Relaxed structures: I4/mmm Sr2TiO4(001) on C2/c Ta2O5(110)

5 cells of Sr2TiO4(001) on 2 of Ta2O5(110), with [1-10] along [001]; the film is strained by +1.0% and −3.6% in the plane and +1.1% along its normal. The learned potential PET-MAD placed the film on the substrate, for up to three pairs of terminations. DFT then relaxed up to 6 Å on each side of the interface, with the rest of the substrate held and the rest of the film rigid, and the same atoms of each slab alone.

The interface (140 O, 30 Sr, 32 Ta and 15 Ti atoms), relaxed in r2SCAN+rVV10:
217
Lattice="5.5109 0 0 2.3409 13.3096 0 0 0 50.4" pbc="T T F"
O 6.576 6.513 7.167
O 4.991 13.168 7.167
O 2.091 3.45 7.301
O 6.016 10.105 7.301
Ta 2.144 1.623 7.814
Ta 6.07 8.278 7.814
O 5.141 3.926 8.221
O 3.556 10.581 8.221
O 0.434 1.407 8.321
O 4.36 8.062 8.321
Ta 1.289 5.003 8.41
Ta 5.215 11.658 8.41
O 3.337 1.763 9.178
O 1.752 8.418 9.178
O 2.851 5.627 9.258
O 6.777 12.282 9.258
Ta 4.984 2.69 9.643
Ta 3.399 9.345 9.643
O 5.647 5.959 9.734
O 4.062 12.613 9.734
O 1.294 3.523 10.07
O 5.22 10.177 10.07
O 4.011 3.858 10.804
Ta 4.089 6.007 10.778
O 2.426 10.512 10.804
Ta 2.504 12.662 10.778
O 5.396 1.186 10.881
O 3.811 7.841 10.881
O 2.562 1.565 11.801
Ta 2.196 3.437 11.848
O 6.488 8.22 11.801
Ta 6.122 10.092 11.848
O 2.304 5.546 11.9
O 6.23 12.2 11.9
O 5.046 5.787 12.58
O 3.461 12.442 12.58
O 0.659 3.413 12.84
O 4.585 10.068 12.84
Ta 2.908 0.199 13.066
Ta 1.323 6.854 13.066
O 3.414 3.611 13.349
O 1.829 10.266 13.349
O 4.437 0.906 13.818
O 2.852 7.561 13.818
Ta 4.943 4.319 14.101
Ta 3.358 10.973 14.101
O 1.682 1.105 14.327
O 5.608 7.76 14.327
O 1.221 5.385 14.587
O 5.146 12.04 14.587
O 3.976 5.638 15.235
O 2.391 12.293 15.235
Ta 5.664 1.094 15.359
O 5.304 2.971 15.408
Ta 4.079 7.749 15.359
O 3.719 9.626 15.408
O 2.548 3.305 16.265
Ta 2.188 5.182 16.314
O 6.474 9.96 16.265
Ta 6.114 11.837 16.314
O 3.876 0.638 16.439
O 2.291 7.293 16.439
O 1.12 0.891 17.087
O 5.046 7.546 17.087
O 6.17 5.171 17.347
O 4.585 11.826 17.347
Ta 2.908 1.957 17.572
Ta 6.834 8.612 17.572
O 3.414 5.37 17.856
O 7.34 12.024 17.856
O 4.437 2.665 18.325
O 2.852 9.319 18.325
Ta 4.943 6.077 18.608
Ta 3.358 12.732 18.608
O 1.682 2.863 18.834
O 5.608 9.518 18.834
O 2.806 0.489 19.094
O 6.731 7.144 19.094
O 3.975 7.389 19.739
O 5.538 0.738 19.764
Ta 5.655 2.849 19.849
Ta 4.082 9.526 19.85
O 5.268 4.715 19.898
O 3.703 11.393 19.912
Ta 2.23 6.846 20.81
Ta 3.771 0.225 20.868
O 2.422 5.003 20.885
O 2.305 9.075 20.901
O 6.406 11.701 20.931
O 3.83 2.434 20.961
O 1.009 2.734 21.64
O 5.026 9.415 21.588
O 6.138 6.882 21.765
O 2.194 0.289 21.854
Ta 6.933 10.212 22.146
Ta 2.83 3.527 22.155
O 3.384 7.188 22.323
O 4.97 0.527 22.392
O 4.344 4.508 22.757
O 2.981 11.026 22.836
Ta 5.016 7.824 23.02
Ta 1.03 1.151 23.205
O 6.702 8.868 23.445
O 2.672 2.244 23.538
O 5.989 11.329 23.744
O 1.776 4.703 23.859
Ta 5.498 4.522 24.219
Ta 4.272 11.07 24.238
O 5.61 2.538 24.324
O 4.211 9.124 24.302
O 5.211 6.546 24.409
O 3.732 13.043 24.461
O 4.984 4.632 26.072
O 4.3 10.9 26.168
Sr 4.618 7.857 26.444
Sr 2.188 5.045 26.533
O 1.962 7.828 26.517
Sr 7.17 10.572 26.49
Sr 4.818 2.284 26.646
O 2.097 2.493 26.741
O 7.197 13.087 26.738
Sr 4.441 13.282 26.78
Ti 1.889 7.812 28.306
O 5.904 9.138 28.342
O 6.11 6.411 28.361
O 3.417 6.474 28.371
O 3.206 9.196 28.443
O 3.447 3.86 28.546
Ti 2.067 2.512 28.58
O 6.155 3.829 28.645
O 5.887 11.736 28.554
Ti 7.221 13.116 28.593
O 3.478 1.145 28.68
O 0.719 1.156 28.677
Ti 4.79 5.133 28.715
Ti 4.519 10.488 28.718
O 3.175 11.804 28.657
Sr 4.818 2.429 30.441
Sr 2.011 5.202 30.398
Sr 4.651 7.811 30.351
Sr 7.298 10.415 30.397
O 1.881 7.799 30.506
Sr 4.482 13.196 30.456
O 2.114 2.554 30.641
O 4.751 5.244 30.565
O 4.587 10.378 30.571
O 7.193 13.059 30.64
O 4.819 2.483 32.905
O 1.981 5.145 32.905
O 4.653 7.807 32.905
O 7.326 10.469 32.905
O 4.487 13.131 32.905
Sr 2.064 2.486 33.052
Sr 4.737 5.148 33.052
Sr 1.898 7.81 33.052
Sr 4.571 10.472 33.052
Sr 7.243 13.134 33.052
O 0.727 1.153 34.913
O 3.483 1.153 34.913
Ti 4.82 2.485 34.913
O 3.4 3.815 34.913
O 6.156 3.815 34.913
Ti 1.981 5.147 34.913
O 3.318 6.477 34.913
O 6.072 6.477 34.913
Ti 4.654 7.809 34.913
O 3.234 9.139 34.913
O 5.99 9.139 34.913
Ti 7.326 10.471 34.913
O 3.152 11.801 34.913
O 5.906 11.801 34.913
Ti 4.488 13.133 34.913
Sr 2.064 2.486 36.773
Sr 4.737 5.148 36.773
Sr 1.899 7.81 36.773
Sr 4.571 10.472 36.773
Sr 7.244 13.134 36.773
O 4.819 2.485 36.921
O 1.981 5.147 36.921
O 4.653 7.809 36.921
O 7.326 10.471 36.921
O 4.487 13.133 36.921
O 2.061 2.484 39.258
O 4.733 5.146 39.258
O 1.895 7.808 39.258
O 4.567 10.47 39.258
O 7.24 13.132 39.258
Sr 4.821 2.487 39.403
Sr 1.982 5.149 39.403
Sr 4.655 7.811 39.403
Sr 7.327 10.473 39.403
Sr 4.489 13.134 39.403
O 0.725 1.154 41.266
O 3.48 1.153 41.277
Ti 2.066 2.483 41.284
O 3.398 3.816 41.266
O 6.153 3.815 41.277
Ti 4.738 5.145 41.284
O 3.314 6.477 41.277
O 6.07 6.478 41.266
Ti 1.9 7.807 41.284
O 3.232 9.14 41.266
O 5.987 9.139 41.277
Ti 4.572 10.469 41.284
O 3.148 11.801 41.277
O 5.904 11.802 41.266
Ti 7.245 13.131 41.284
Sr 4.825 2.486 43.092
Sr 1.987 5.148 43.092
Sr 4.66 7.81 43.092
Sr 7.332 10.472 43.092
Sr 4.494 13.134 43.092
O 2.06 2.485 43.242
O 4.732 5.146 43.242
O 1.894 7.808 43.242
O 4.567 10.47 43.242
O 7.239 13.132 43.242

The strained slab of I4/mmm Sr2TiO4(001) alone (60 O, 30 Sr and 15 Ti atoms), relaxed in r2SCAN+rVV10:
105
Lattice="5.5109 0 0 2.3409 13.3096 0 0 0 30.24" pbc="T T F"
O 2.066 2.485 6.796
O 4.738 5.147 6.796
O 1.9 7.809 6.796
O 4.572 10.471 6.796
O 7.245 13.133 6.796
Sr 4.821 2.488 6.952
Sr 1.983 5.15 6.952
Sr 4.655 7.812 6.952
Sr 7.328 10.474 6.952
Sr 4.489 13.136 6.952
O 0.73 1.154 8.774
O 3.485 1.155 8.764
Ti 2.065 2.487 8.758
O 3.403 3.816 8.774
O 6.157 3.817 8.764
Ti 4.737 5.149 8.759
O 3.319 6.478 8.764
O 6.075 6.478 8.774
Ti 1.899 7.811 8.758
O 3.237 9.14 8.774
O 5.992 9.14 8.764
Ti 4.572 10.473 8.758
O 3.153 11.802 8.764
O 5.909 11.802 8.774
Ti 7.244 13.135 8.758
Sr 4.821 2.488 10.641
Sr 1.982 5.15 10.641
Sr 4.655 7.811 10.641
Sr 7.327 10.473 10.641
Sr 4.489 13.135 10.641
O 2.066 2.486 10.781
O 4.738 5.148 10.781
O 1.9 7.809 10.781
O 4.572 10.471 10.781
O 7.245 13.133 10.781
O 4.821 2.485 13.112
O 1.983 5.147 13.112
O 4.655 7.809 13.112
O 7.328 10.471 13.112
O 4.489 13.133 13.112
Sr 2.066 2.488 13.259
Sr 4.739 5.15 13.259
Sr 1.9 7.812 13.259
Sr 4.573 10.474 13.259
Sr 7.245 13.136 13.259
O 0.729 1.155 15.119
O 3.485 1.155 15.12
Ti 4.822 2.487 15.119
O 3.402 3.817 15.119
O 6.158 3.817 15.12
Ti 1.983 5.149 15.119
O 3.32 6.479 15.12
O 6.074 6.479 15.119
Ti 4.656 7.811 15.119
O 3.236 9.141 15.119
O 5.992 9.14 15.12
Ti 7.328 10.473 15.119
O 3.154 11.803 15.12
O 5.908 11.803 15.119
Ti 4.49 13.135 15.119
Sr 2.066 2.488 16.98
Sr 4.739 5.15 16.98
Sr 1.9 7.812 16.98
Sr 4.573 10.474 16.98
Sr 7.246 13.136 16.98
O 4.821 2.487 17.128
O 1.983 5.149 17.128
O 4.655 7.811 17.128
O 7.328 10.473 17.128
O 4.489 13.134 17.128
O 2.063 2.486 19.465
O 4.735 5.148 19.465
O 1.897 7.81 19.465
O 4.569 10.472 19.465
O 7.242 13.134 19.465
Sr 4.823 2.489 19.609
Sr 1.984 5.151 19.609
Sr 4.657 7.813 19.609
Sr 7.329 10.475 19.609
Sr 4.491 13.136 19.609
O 0.727 1.156 21.472
O 3.482 1.155 21.484
Ti 2.068 2.485 21.491
O 3.4 3.818 21.472
O 6.154 3.817 21.484
Ti 4.74 5.147 21.491
O 3.316 6.479 21.484
O 6.072 6.48 21.472
Ti 1.902 7.809 21.491
O 3.234 9.142 21.472
O 5.989 9.141 21.484
Ti 4.574 10.471 21.491
O 3.15 11.803 21.484
O 5.906 11.804 21.472
Ti 7.247 13.133 21.491
Sr 4.827 2.488 23.298
Sr 1.989 5.15 23.298
Sr 4.662 7.812 23.298
Sr 7.334 10.474 23.298
Sr 4.496 13.136 23.298
O 2.062 2.486 23.449
O 4.734 5.148 23.449
O 1.896 7.81 23.449
O 4.569 10.472 23.449
O 7.241 13.134 23.449
